Relaxed surfaces of AgAu2InSb2 (Cmcm)

Miller indices refer to the conventional cell with roughly a = 13.1 Å, b = 7.5 Å, c = 5.5 Å. A slab's termination, or an adsorbate's site, needn't be the most stable one. Unless it was free, the lattice is the bulk crystal's, which may come from another functional.

A (100) slab with H added as an adsorbate (4 Ag, 8 Au, 1 H, 4 In and 8 Sb atoms), relaxed in RPBE with the first 16 atoms held:
25
Lattice="5.6972 0 0 0 7.7066 0 0 0 25.7626" pbc="T T F"
Sb 1.424 2.342 5.947
Sb 4.273 5.364 5.947
Au 0 0 6.283
Au 2.849 0 6.283
Ag 0 3.853 8.019
Ag 2.849 3.853 8.019
In 4.273 1.318 8.432
In 1.424 6.389 8.432
Sb 1.424 2.581 10.377
Sb 4.273 5.125 10.377
Au 0 0 10.674
Au 2.849 0 10.674
Au 0 3.853 12.589
Au 2.849 3.853 12.589
Sb 4.273 1.272 12.885
Sb 1.424 6.435 12.885
In 4.273 5.258 14.74
In 1.424 2.659 14.9
Ag 0.012 0.042 15.263
Ag 2.836 0.042 15.263
Sb 4.273 1.813 17.131
Au 0.007 4.17 17.072
Au 2.842 4.17 17.072
Sb 1.424 6.459 17.457
H 4.273 1.319 18.792

A (100) slab with H added as an adsorbate (4 Ag, 8 Au, 1 H, 4 In and 8 Sb atoms), relaxed in RPBE with the first 16 atoms held:
25
Lattice="5.6972 0 0 0 7.7066 0 0 0 25.7626" pbc="T T F"
Sb 1.424 2.342 5.947
Sb 4.273 5.364 5.947
Au 0 0 6.283
Au 2.849 0 6.283
Ag 0 3.853 8.019
Ag 2.849 3.853 8.019
In 4.273 1.318 8.432
In 1.424 6.389 8.432
Sb 1.424 2.581 10.377
Sb 4.273 5.125 10.377
Au 0 0 10.674
Au 2.849 0 10.674
Au 0 3.853 12.589
Au 2.849 3.853 12.589
Sb 4.273 1.272 12.885
Sb 1.424 6.435 12.885
In 1.284 2.549 14.848
In 4.209 5.141 14.802
Ag 2.844 0.077 15.138
Ag 0.004 7.608 15.373
Au 2.697 3.818 17.008
Au 5.545 3.824 17.116
Sb 4.152 1.504 17.334
Sb 1.48 6.234 17.525
H 5.565 5.429 18.052

A (100) slab (4 Ag, 8 Au, 4 In and 8 Sb atoms), relaxed in RPBE with the first 16 atoms held:
24
Lattice="5.6972 0 0 0 7.7066 0 0 0 25.7626" pbc="T T F"
Sb 1.424 2.342 5.947
Sb 4.273 5.364 5.947
Au 0 0 6.283
Au 2.849 0 6.283
Ag 0 3.853 8.019
Ag 2.849 3.853 8.019
In 4.273 1.318 8.432
In 1.424 6.389 8.432
Sb 1.424 2.581 10.377
Sb 4.273 5.125 10.377
Au 0 0 10.674
Au 2.849 0 10.674
Au 0 3.853 12.589
Au 2.849 3.853 12.589
Sb 4.273 1.272 12.885
Sb 1.424 6.435 12.885
In 1.424 2.564 14.841
In 4.273 5.169 14.831
Ag 2.849 0.014 15.227
Ag 5.696 0.014 15.227
Au 0 3.876 17.004
Au 2.848 3.876 17.004
Sb 4.273 1.533 17.311
Sb 1.424 6.22 17.315

A (100) slab with S added as an adsorbate (4 Ag, 8 Au, 4 In, 1 S and 8 Sb atoms), relaxed in RPBE with the first 16 atoms held:
25
Lattice="5.6972 0 0 0 7.7066 0 0 0 25.7626" pbc="T T F"
Sb 1.424 2.342 5.947
Sb 4.273 5.364 5.947
Au 0 0 6.283
Au 2.849 0 6.283
Ag 0 3.853 8.019
Ag 2.849 3.853 8.019
In 4.273 1.318 8.432
In 1.424 6.389 8.432
Sb 1.424 2.581 10.377
Sb 4.273 5.125 10.377
Au 0 0 10.674
Au 2.849 0 10.674
Au 0 3.853 12.589
Au 2.849 3.853 12.589
Sb 4.273 1.272 12.885
Sb 1.424 6.435 12.885
In 1.445 2.606 14.872
In 4.253 5.101 14.872
Ag 0 0 15.083
Ag 2.849 0 15.272
Au 0 3.853 17.123
Au 2.849 3.853 17.119
Sb 4.492 1.364 17.356
Sb 1.205 6.342 17.356
S 0 0 19.075

A (100) slab with S added as an adsorbate (4 Ag, 8 Au, 4 In, 1 S and 8 Sb atoms), relaxed in RPBE with the first 16 atoms held:
25
Lattice="5.6972 0 0 0 7.7066 0 0 0 25.7626" pbc="T T F"
Sb 1.424 2.342 5.947
Sb 4.273 5.364 5.947
Au 0 0 6.283
Au 2.849 0 6.283
Ag 0 3.853 8.019
Ag 2.849 3.853 8.019
In 4.273 1.318 8.432
In 1.424 6.389 8.432
Sb 1.424 2.581 10.377
Sb 4.273 5.125 10.377
Au 0 0 10.674
Au 2.849 0 10.674
Au 0 3.853 12.589
Au 2.849 3.853 12.589
Sb 4.273 1.272 12.885
Sb 1.424 6.435 12.885
In 1.424 2.642 14.843
In 4.273 5.034 14.891
Ag 2.854 7.696 15.138
Ag 5.692 7.696 15.138
Au 2.873 3.663 17.195
Au 5.672 3.663 17.195
Sb 4.273 1.275 17.421
Sb 1.424 7.588 17.688
S 1.424 5.218 18.476

A (100) slab with S added as an adsorbate (4 Ag, 8 Au, 4 In, 1 S and 8 Sb atoms), relaxed in RPBE with the first 16 atoms held:
25
Lattice="5.6972 0 0 0 7.7066 0 0 0 25.7626" pbc="T T F"
Sb 1.424 2.342 5.947
Sb 4.273 5.364 5.947
Au 0 0 6.283
Au 2.849 0 6.283
Ag 0 3.853 8.019
Ag 2.849 3.853 8.019
In 4.273 1.318 8.432
In 1.424 6.389 8.432
Sb 1.424 2.581 10.377
Sb 4.273 5.125 10.377
Au 0 0 10.674
Au 2.849 0 10.674
Au 0 3.853 12.589
Au 2.849 3.853 12.589
Sb 4.273 1.272 12.885
Sb 1.424 6.435 12.885
In 4.273 5.336 14.643
In 1.424 2.753 14.945
Ag 0.016 0.104 15.239
Ag 2.833 0.104 15.239
Au 2.858 4.377 16.979
Au 5.688 4.377 16.979
Sb 4.273 1.914 17.13
Sb 1.424 6.636 17.51
S 4.273 1.226 19.322
